Relaxed point defects in SbGaZn2N4 (P-3m1)

Each is one defect in a periodic cell, named by the atoms that it adds and removes. Nearby atoms may have rearranged, and its site needn't be the most stable one. Unless it was free, the lattice is the bulk crystal's, which may come from another functional.

One N vacancy (Ga12N47Sb12Zn24, charge -1), loosely relaxed in r2SCAN+rVV10:
95
Lattice="0 0 10.5808 9.3759 5.4132 0 0 10.8264 0" pbc="T T T"
Sb 0.002 5.4 0
Sb 3.12 10.835 0.001
Sb 1.546 2.705 0.358
N 4.673 4.508 1.082
N 7.746 4.484 1.077
N 6.192 7.182 1.077
N 3.121 7.253 1.091
N 1.55 9.944 1.102
N 4.7 9.908 1.082
N 7.821 9.91 1.104
N 6.279 12.616 1.089
N 9.364 12.649 1.082
N 1.594 4.73 1.165
N 3.327 12.554 1.163
Zn 7.811 4.515 3.047
Zn 6.249 7.219 3.047
Zn 0.066 1.847 3.052
Zn 4.675 4.507 3.051
Zn 1.576 4.567 3.107
Zn 0.004 7.227 3.059
Zn 3.124 7.218 3.066
Zn 1.577 9.915 3.065
Zn 4.695 9.928 3.058
Zn 7.807 9.945 3.064
Zn 3.176 12.62 3.106
Zn 6.25 12.634 3.065
N 7.86 6.346 4.016
N 1.574 0.911 4.068
N 0.009 3.62 4.069
N 3.12 3.611 4.109
N 6.239 3.618 4.092
N 4.687 6.304 4.093
N 1.561 6.353 4.136
N 0 9.033 4.082
N 3.138 9.029 4.102
N 6.257 9.022 4.082
N 4.717 11.714 4.135
N 7.823 11.742 4.102
Ga 1.574 2.717 5.298
Ga 4.685 2.715 5.311
Ga 3.128 5.412 5.313
Ga 6.226 5.401 5.263
Ga 1.562 8.125 5.292
Ga 4.692 8.123 5.28
Ga 7.819 8.132 5.256
Ga 0.013 10.832 5.255
Ga 3.137 10.817 5.305
Ga 6.251 10.829 5.29
Ga 9.371 10.849 5.306
Ga 7.815 13.541 5.281
N 7.804 4.506 6.419
N 6.236 7.218 6.419
N 0 1.808 6.451
N 3.115 1.801 6.486
N 1.552 4.509 6.486
N 4.658 4.495 6.502
N 3.125 7.222 6.483
N 1.561 9.938 6.466
N 4.694 9.912 6.489
N 7.82 9.922 6.466
N 6.249 12.634 6.483
N 9.366 12.65 6.491
Zn 7.786 6.307 7.426
Zn 1.544 0.922 7.543
Zn 0.005 3.588 7.541
Zn 6.254 3.614 7.493
Zn 1.559 6.329 7.505
Zn 4.688 6.315 7.493
Zn 3.122 9.023 7.506
Zn 6.263 9.01 7.503
Zn 4.692 11.719 7.504
Zn 7.808 11.734 7.506
Zn 9.367 14.461 7.505
Zn 3.084 3.589 7.582
N 7.692 6.252 9.35
N 1.563 0.91 9.516
N 0.004 3.606 9.512
N 1.545 6.341 9.471
N 4.652 6.313 9.462
N 3.115 9.034 9.476
N 6.262 8.992 9.485
N 4.703 11.708 9.471
N 7.818 11.72 9.476
N 6.23 14.414 9.462
N 9.354 14.471 9.487
N 3.061 3.574 9.579
Sb 6.207 5.395 10.542
Sb 3.106 5.428 10.576
Sb 9.314 5.473 10.56
Sb 7.829 8.049 10.558
Sb 1.547 8.146 10.577
Sb 4.672 8.12 10.569
Sb 6.267 10.805 10.578
Sb 4.69 13.517 10.577
Sb 7.805 13.526 10.569

One N vacancy (Ga12N47Sb12Zn24, charge -3), loosely relaxed in r2SCAN+rVV10:
95
Lattice="0 0 10.5808 9.3759 5.4132 0 0 10.8264 0" pbc="T T T"
Sb 0.005 0.065 0.223
Sb 1.502 2.677 0.181
Sb 7.87 8.097 0.217
N 4.657 4.496 1.075
N 1.574 4.715 1.127
N 6.066 7.134 1.137
N 3.122 7.218 1.073
N 0.001 7.26 1.074
N 1.737 9.807 1.136
N 4.721 9.909 1.073
N 7.796 10.14 1.133
N 3.302 12.547 1.128
N 6.244 12.631 1.073
N 7.644 15.223 1.139
Zn 9.359 7.212 2.939
Zn 4.676 4.506 3.04
Zn 3.125 7.221 3.043
Zn 4.695 9.919 3.039
Zn 6.246 12.633 3.043
Zn 9.373 12.646 3.038
Zn 1.563 4.547 3.057
Zn 6.212 7.205 3.067
Zn 1.586 9.907 3.067
Zn 7.806 9.962 3.063
Zn 3.153 12.62 3.057
Zn 7.782 15.317 3.07
N 1.54 0.917 4.034
N 7.819 6.324 4.047
N 9.374 9 4.031
N 3.11 3.604 4.08
N 6.214 3.601 4.118
N 1.548 6.35 4.117
N 4.661 6.291 4.118
N 3.157 9.017 4.117
N 6.261 9.018 4.082
N 4.705 11.703 4.117
N 7.821 11.765 4.116
N 9.374 14.452 4.085
Ga 1.551 2.704 5.247
Ga 4.678 2.71 5.292
Ga 3.122 5.41 5.291
Ga 6.233 5.404 5.292
Ga 9.37 5.427 5.257
Ga 1.555 8.126 5.293
Ga 4.69 8.125 5.295
Ga 7.817 8.117 5.256
Ga 3.139 10.818 5.288
Ga 6.247 10.821 5.292
Ga 9.373 10.854 5.289
Ga 7.815 13.537 5.295
N 1.555 4.515 6.442
N 7.807 4.518 6.449
N 6.252 7.213 6.448
N 1.564 9.929 6.442
N 7.815 9.931 6.44
N 3.119 12.625 6.444
N 4.656 4.494 6.493
N 3.126 7.22 6.48
N 9.374 7.223 6.451
N 4.716 9.906 6.496
N 6.247 12.634 6.479
N 9.373 12.67 6.498
Zn 1.556 0.903 7.535
Zn 3.08 3.585 7.546
Zn 6.243 3.61 7.502
Zn 1.561 6.325 7.497
Zn 4.684 6.306 7.5
Zn 7.82 6.32 7.545
Zn 3.128 9.024 7.501
Zn 6.294 8.997 7.55
Zn 9.371 9.026 7.532
Zn 4.689 11.72 7.497
Zn 7.81 11.739 7.499
Zn 9.374 14.49 7.554
N 1.564 6.353 9.448
N 4.715 11.716 9.448
N 7.813 11.767 9.449
N 3.073 3.583 9.531
N 6.222 3.601 9.454
N 4.665 6.299 9.452
N 7.755 6.284 9.481
N 3.155 9.009 9.451
N 6.304 8.994 9.536
N 0 9.089 9.539
N 9.364 9.117 9.459
N 1.631 11.678 9.463
Sb 3.11 5.42 10.571
Sb 6.237 5.409 10.563
Sb 1.573 8.135 10.57
Sb 4.694 8.107 10.571
Sb 3.143 10.819 10.559
Sb 6.265 10.834 10.567
Sb 9.375 10.854 10.556
Sb 4.681 13.52 10.57
Sb 7.803 13.549 10.572

One N vacancy (Ga12N47Sb12Zn24, charge -2, atomic moments summing to 0.7 μB), loosely relaxed in r2SCAN+rVV10:
95
Lattice="0 0 10.5808 9.3759 5.4132 0 0 10.8264 0" pbc="T T T"
Sb 9.345 5.473 0.084
Sb 7.845 8.076 0.087
Sb 1.536 2.702 0.275
N 4.665 4.506 1.077
N 1.586 4.729 1.148
N 3.125 7.238 1.079
N 6.122 7.161 1.104
N 1.642 9.873 1.116
N 4.706 9.913 1.076
N 7.804 10.033 1.115
N 3.32 12.554 1.146
N 6.262 12.629 1.077
N 9.37 12.666 1.072
N 7.696 15.268 1.108
Zn 0.032 1.834 2.998
Zn 4.675 4.51 3.043
Zn 0.002 7.236 3.044
Zn 4.697 9.927 3.045
Zn 7.795 4.506 3.057
Zn 1.573 4.566 3.085
Zn 3.127 7.223 3.051
Zn 6.233 7.215 3.051
Zn 1.585 9.912 3.064
Zn 7.806 9.961 3.062
Zn 3.167 12.625 3.083
Zn 6.248 12.638 3.05
N 1.559 0.918 4.047
N 0.004 3.61 4.047
N 7.844 6.342 4.022
N 3.115 3.611 4.095
N 6.225 3.614 4.103
N 4.676 6.301 4.103
N 1.556 6.359 4.124
N 0 9.04 4.081
N 3.15 9.026 4.108
N 6.26 9.024 4.078
N 4.713 11.712 4.124
N 7.823 11.76 4.107
Ga 0.005 0.015 5.249
Ga 1.562 2.715 5.274
Ga 4.683 2.717 5.3
Ga 3.126 5.417 5.299
Ga 6.229 5.406 5.275
Ga 1.56 8.131 5.291
Ga 4.695 8.129 5.284
Ga 7.819 8.129 5.251
Ga 3.14 10.82 5.294
Ga 6.251 10.829 5.289
Ga 9.372 10.857 5.295
Ga 7.817 13.544 5.285
N 7.808 4.516 6.427
N 6.245 7.22 6.428
N 9.374 7.226 6.449
N 3.117 1.803 6.461
N 1.552 4.517 6.459
N 4.659 4.5 6.493
N 3.127 7.225 6.478
N 1.562 9.939 6.451
N 4.707 9.913 6.491
N 7.819 9.93 6.451
N 6.249 12.638 6.478
N 9.37 12.664 6.493
Zn 1.549 0.918 7.539
Zn 0.001 3.604 7.537
Zn 6.25 3.617 7.493
Zn 1.561 6.332 7.497
Zn 4.687 6.316 7.495
Zn 7.799 6.315 7.48
Zn 3.126 9.027 7.5
Zn 6.281 9.006 7.529
Zn 4.691 11.724 7.498
Zn 7.809 11.741 7.501
Zn 9.372 14.478 7.528
Zn 3.082 3.592 7.555
N 7.718 6.268 9.407
N 3.071 3.585 9.546
N 6.225 3.596 9.453
N 1.555 6.35 9.454
N 4.658 6.311 9.456
N 3.137 9.026 9.46
N 6.283 9 9.51
N 9.374 9.072 9.486
N 1.597 11.714 9.488
N 4.707 11.716 9.456
N 7.815 11.748 9.462
N 9.368 14.484 9.51
Sb 0.004 5.424 10.567
Sb 3.107 5.426 10.57
Sb 6.223 5.402 10.55
Sb 1.566 8.14 10.572
Sb 4.684 8.12 10.569
Sb 3.13 10.832 10.569
Sb 6.261 10.824 10.573
Sb 4.685 13.524 10.569
Sb 7.802 13.545 10.569

One N vacancy (Ga12N47Sb12Zn24, atomic moments summing to 0.7 μB), relaxed in r2SCAN+rVV10:
95
Lattice="0 0 10.5808 9.3759 5.4132 0 0 10.8264 0" pbc="T T T"
Sb 1.535 2.695 0.162
N 4.68 4.51 1.086
N 7.784 4.506 1.092
N 1.572 4.623 1.133
N 3.126 7.234 1.092
N 6.225 7.2 1.092
N 1.562 9.934 1.101
N 4.694 9.916 1.086
N 7.818 9.928 1.101
N 3.224 12.59 1.133
N 6.263 12.63 1.091
N 9.368 12.646 1.087
Zn 0.018 1.823 3.094
Zn 1.571 4.55 3.096
Zn 4.68 4.51 3.063
Zn 7.807 4.508 3.069
Zn -0.001 7.23 3.068
Zn 3.124 7.216 3.074
Zn 6.244 7.219 3.067
Zn 1.573 9.914 3.074
Zn 4.692 9.925 3.065
Zn 7.803 9.943 3.072
Zn 3.158 12.627 3.096
Zn 6.25 12.634 3.073
N 7.835 6.332 4.047
N 1.558 0.911 4.058
N 0.001 3.609 4.06
N 3.121 3.612 4.104
N 6.241 3.615 4.1
N 1.558 6.34 4.121
N 4.687 6.309 4.101
N 3.133 9.026 4.101
N 6.253 9.022 4.094
N 4.703 11.718 4.119
N 7.819 11.738 4.102
N 9.375 14.444 4.095
Ga 1.572 2.716 5.287
Ga 4.684 2.712 5.302
Ga 3.126 5.414 5.303
Ga 6.228 5.403 5.284
Ga 1.563 8.122 5.291
Ga 4.691 8.121 5.288
Ga 7.809 8.131 5.273
Ga 0.005 10.824 5.273
Ga 3.141 10.814 5.297
Ga 6.248 10.831 5.29
Ga 9.37 10.853 5.299
Ga 7.813 13.54 5.288
N 0 1.808 6.452
N 3.116 1.798 6.472
N 1.551 4.511 6.473
N 4.666 4.5 6.497
N 7.805 4.515 6.451
N 3.126 7.22 6.484
N 6.247 7.213 6.453
N 1.563 9.935 6.465
N 4.694 9.915 6.487
N 7.819 9.926 6.466
N 6.247 12.635 6.483
N 9.369 12.647 6.489
Zn 1.553 0.914 7.512
Zn 0 3.597 7.51
Zn 3.097 3.594 7.539
Zn 6.251 3.612 7.5
Zn 1.561 6.323 7.5
Zn 4.687 6.313 7.5
Zn 7.807 6.315 7.466
Zn 3.122 9.023 7.503
Zn 6.261 9.019 7.503
Zn 4.688 11.722 7.499
Zn 7.806 11.735 7.503
Zn 9.373 14.453 7.502
N 7.767 6.291 9.422
N 3.07 3.58 9.535
N 6.238 3.605 9.477
N 1.556 6.327 9.474
N 4.675 6.312 9.477
N 3.122 9.026 9.48
N 6.268 9.007 9.491
N 9.37 9.032 9.487
N 1.564 11.724 9.487
N 4.691 11.722 9.474
N 7.811 11.731 9.479
N 9.368 14.462 9.489
Sb 0 5.418 10.578
Sb 3.114 5.417 10.577
Sb 6.234 5.408 10.57
Sb 9.354 5.437 10.57
Sb 1.557 8.126 10.578
Sb 4.683 8.12 10.576
Sb 7.821 8.093 10.576
Sb 3.126 10.83 10.579
Sb 6.251 10.824 10.577
Sb 4.683 13.527 10.576
Sb 7.808 13.534 10.577

One N vacancy (Ga12N47Sb12Zn24, charge +3), loosely relaxed in r2SCAN+rVV10:
95
Lattice="0 0 10.5808 9.3759 5.4132 0 0 10.8264 0" pbc="T T T"
Sb 1.562 2.707 0.004
Sb 0.002 5.417 0.006
Sb 6.243 5.402 0.01
Sb 7.812 8.123 0.009
Sb 0 10.823 0.008
Sb 3.128 10.823 0.005
N 0.001 1.803 1.105
N 1.561 4.51 1.094
N 4.683 4.508 1.09
N 7.813 4.513 1.095
N 0.001 7.219 1.088
N 3.125 7.217 1.083
N 6.252 7.211 1.089
N 1.564 9.925 1.096
N 4.685 9.924 1.089
N 7.82 9.926 1.094
N 3.124 12.627 1.092
N 6.249 12.627 1.08
Zn 4.715 4.525 3.047
Zn 0.003 7.188 3.048
Zn 3.129 7.219 3.044
Zn 6.237 7.214 3.046
Zn 4.662 9.94 3.047
Zn 3.142 12.628 3.049
Zn 6.25 12.631 3.042
Zn 0 1.805 3.082
Zn 1.568 4.527 3.05
Zn 1.572 9.911 3.053
Zn 7.811 9.939 3.05
Zn 7.804 15.324 3.052
N 3.153 3.626 4.078
N 1.577 6.294 4.102
N 4.705 6.335 4.098
N 0.001 8.985 4.082
N 3.102 9.025 4.102
N 6.223 9.04 4.079
N 4.675 11.75 4.101
N 7.804 11.706 4.1
N 6.276 14.435 4.1
N 1.526 0.925 4.199
N 0.002 3.563 4.199
N 7.853 6.339 4.198
Ga 1.716 2.792 5.208
Ga 7.66 8.205 5.208
Ga -0.001 10.649 5.209
Ga 4.733 2.735 5.258
Ga 0.001 5.399 5.273
Ga 3.178 5.441 5.257
Ga 6.259 5.415 5.269
Ga 1.561 8.064 5.259
Ga 4.645 8.148 5.255
Ga 3.116 10.831 5.272
Ga 6.203 10.852 5.258
Ga 7.816 13.475 5.256
N 3.064 1.816 6.5
N 1.544 4.449 6.498
N 4.698 4.516 6.457
N 7.854 4.55 6.498
N 3.126 7.217 6.469
N 6.307 7.231 6.497
N 4.671 9.93 6.46
N 7.826 9.863 6.497
N 1.518 9.963 6.498
N 6.248 12.628 6.469
N 9.374 12.609 6.462
Zn 3.151 3.622 7.529
Zn 1.578 6.326 7.503
Zn 4.669 6.316 7.504
Zn 3.129 9.001 7.507
Zn 6.22 9.036 7.527
Zn 4.702 11.729 7.507
Zn 7.795 11.741 7.506
Zn 6.244 14.414 7.503
Zn 9.375 14.398 7.528
Zn 7.567 6.172 7.596
Zn 9.373 9.304 7.597
Zn 1.807 11.582 7.598
N 1.55 0.907 9.497
N 3.124 3.609 9.494
N 6.256 3.611 9.474
N 1.561 6.308 9.476
N 4.697 6.316 9.476
N 7.819 6.32 9.498
N 0 9.022 9.493
N 3.123 9.026 9.478
N 6.251 9.017 9.491
N 9.374 9.009 9.495
N 4.684 11.728 9.479
N 7.815 11.722 9.478
Sb 4.691 2.709 10.57
Sb 3.127 5.416 10.572
Sb 1.566 8.117 10.57
Sb 4.686 8.119 10.573
Sb 6.251 10.821 10.573
Sb 7.811 13.533 10.573

One N vacancy (Ga12N47Sb12Zn24, charge +1), loosely relaxed in r2SCAN+rVV10:
95
Lattice="0 0 10.5808 9.3759 5.4132 0 0 10.8264 0" pbc="T T T"
Sb 3.128 5.414 -0.001
Sb 1.564 8.12 -0.001
Sb 4.687 8.12 0
Sb 6.252 10.823 0.001
Sb 7.815 13.535 0.001
N 0.001 1.804 1.107
N 3.122 1.802 1.089
N 1.561 4.509 1.089
N 4.694 4.514 1.092
N 7.815 4.515 1.094
N 0.002 7.209 1.091
N 3.125 7.218 1.098
N 6.254 7.214 1.089
N 1.563 9.928 1.094
N 4.678 9.93 1.089
N 7.82 9.924 1.09
N 6.251 12.63 1.096
Zn 1.559 4.528 3.056
Zn 4.718 4.527 3.066
Zn 7.795 4.5 3.064
Zn 0 7.179 3.066
Zn 3.123 7.215 3.072
Zn 6.235 7.204 3.058
Zn 9.374 7.217 3.086
Zn 1.579 9.914 3.062
Zn 4.657 9.941 3.063
Zn 7.815 9.94 3.057
Zn 3.139 12.617 3.057
Zn 6.253 12.627 3.071
N 3.146 3.62 4.061
N 1.568 6.295 4.11
N 4.699 6.326 4.11
N 0 8.99 4.068
N 3.107 9.026 4.108
N 6.226 9.036 4.065
N 4.676 11.741 4.109
N 7.81 11.706 4.107
N 6.267 14.435 4.111
N 1.529 0.92 4.173
N 0 3.569 4.172
N 7.845 6.334 4.179
Ga 1.7 2.784 5.213
Ga 7.673 8.197 5.217
Ga 9.373 16.075 5.218
Ga 4.716 2.722 5.285
Ga 0 5.379 5.326
Ga 3.153 5.428 5.284
Ga 6.274 5.423 5.329
Ga 1.56 8.076 5.286
Ga 4.652 8.138 5.287
Ga 3.099 10.839 5.326
Ga 6.215 10.843 5.284
Ga 7.813 13.486 5.287
N 3.079 1.811 6.488
N 1.547 4.464 6.487
N 4.69 4.512 6.479
N 7.846 4.547 6.495
N 0.001 7.205 6.478
N 3.119 7.23 6.483
N 6.299 7.226 6.493
N 4.681 9.929 6.477
N 7.835 9.869 6.497
N 1.527 9.969 6.497
N 6.261 12.618 6.483
Zn 1.368 1.015 7.449
Zn 0.001 3.377 7.445
Zn 3.134 3.613 7.526
Zn 1.566 6.285 7.51
Zn 4.712 6.33 7.506
Zn 8.008 6.426 7.451
Zn -0.001 9.003 7.524
Zn 3.097 9.043 7.509
Zn 6.237 9.027 7.525
Zn 4.664 11.742 7.51
Zn 7.818 11.689 7.512
Zn 6.275 14.447 7.504
N 1.56 0.904 9.473
N 0 3.609 9.47
N 3.128 3.611 9.495
N 1.569 6.316 9.483
N 4.689 6.319 9.481
N 7.811 6.315 9.477
N 0.001 9.019 9.494
N 3.125 9.02 9.483
N 6.247 9.022 9.493
N 4.692 11.732 9.484
N 7.811 11.729 9.485
N 6.255 14.43 9.479
Sb 0 0.006 10.576
Sb 1.555 2.704 10.571
Sb 4.69 2.71 10.579
Sb 0.003 5.407 10.561
Sb 6.255 5.411 10.564
Sb 7.82 8.118 10.575
Sb 3.118 10.829 10.559

One N vacancy (Ga12N47Sb12Zn24, charge +2, atomic moments summing to 0.6 μB), loosely relaxed in r2SCAN+rVV10:
95
Lattice="0 0 10.5808 9.3759 5.4132 0 0 10.8264 0" pbc="T T T"
Sb 1.557 2.707 0.001
Sb 9.373 5.418 0.004
Sb 7.819 8.113 0.005
N 0.004 1.804 1.113
N 1.563 4.51 1.094
N 4.699 4.514 1.088
N 0.005 7.206 1.089
N 3.124 7.214 1.088
N 6.252 7.218 1.092
N 1.559 9.927 1.096
N 4.678 9.929 1.086
N 7.816 9.919 1.093
N 3.122 12.627 1.091
N 6.249 12.63 1.086
N 7.814 15.336 1.095
Zn 0 1.806 3.088
Zn 1.566 4.525 3.056
Zn 4.72 4.528 3.053
Zn 0.002 7.179 3.055
Zn 3.126 7.217 3.055
Zn 6.237 7.213 3.055
Zn 1.573 9.914 3.06
Zn 4.656 9.943 3.052
Zn 7.811 9.936 3.056
Zn 3.139 12.625 3.054
Zn 6.251 12.629 3.054
Zn 7.802 15.325 3.059
N 3.154 3.625 4.071
N 1.574 6.294 4.107
N 4.702 6.332 4.104
N 0 8.983 4.076
N 3.104 9.025 4.104
N 6.22 9.041 4.075
N 4.676 11.746 4.105
N 7.806 11.706 4.103
N 6.273 14.434 4.106
N 1.531 0.923 4.186
N 0.001 3.569 4.187
N 7.848 6.335 4.188
Ga 1.707 2.789 5.21
Ga 7.668 8.201 5.212
Ga 9.374 16.071 5.212
Ga 4.727 2.731 5.272
Ga 0 5.392 5.298
Ga 3.17 5.436 5.272
Ga 6.264 5.418 5.294
Ga 1.559 8.068 5.273
Ga 4.646 8.146 5.271
Ga 3.11 10.833 5.296
Ga 6.206 10.85 5.272
Ga 7.816 13.478 5.272
N 3.073 1.813 6.494
N 1.545 4.459 6.494
N 4.696 4.514 6.469
N 7.85 4.548 6.495
N 3.121 7.222 6.479
N 6.301 7.228 6.495
N 4.675 9.929 6.47
N 7.829 9.868 6.496
N 1.523 9.967 6.496
N 6.253 12.625 6.48
N 9.374 12.613 6.471
Zn -0.001 3.613 7.511
Zn 3.147 3.62 7.527
Zn 1.567 6.301 7.51
Zn 4.694 6.324 7.506
Zn 7.799 6.308 7.512
Zn 3.107 9.028 7.506
Zn 6.225 9.033 7.528
Zn 1.569 11.725 7.513
Zn 4.678 11.736 7.51
Zn 7.808 11.709 7.511
Zn 6.265 14.438 7.506
Zn 9.375 14.404 7.525
N 1.551 0.909 9.483
N 3.126 3.607 9.493
N 1.564 6.309 9.483
N 4.694 6.318 9.479
N 7.821 6.319 9.481
N 0.001 9.023 9.493
N 3.122 9.022 9.478
N 6.252 9.019 9.495
N 9.373 9.01 9.48
N 4.685 11.73 9.483
N 7.814 11.72 9.482
N 6.259 14.436 9.481
Sb 4.687 2.711 10.576
Sb 0.001 5.403 10.575
Sb 3.131 5.409 10.577
Sb 6.258 5.417 10.575
Sb 1.563 8.12 10.577
Sb 4.686 8.121 10.578
Sb 3.116 10.825 10.571
Sb 6.251 10.822 10.579
Sb 7.82 13.528 10.579
